Relaxed crystal structures

KCaSb (P63/mmc), relaxed in r2SCAN+rVV10:
{"group": "P6_3/mmc", "cell": {"a": 5.598, "c": 6.944}, "sites": [["K", "2a", 0, 0, 0], ["Ca", "2d", "1/3", "2/3", 0.75], ["Sb", "2c", "1/3", "2/3", 0.25]]}

KLaSi (P63/mmc), relaxed in r2SCAN:
{"group": "P6_3/mmc", "cell": {"a": 5.526, "c": 6.577}, "sites": [["K", "2a", 0, 0, 0], ["La", "2d", "1/3", "2/3", 0.75], ["Si", "2c", "1/3", "2/3", 0.25]]}
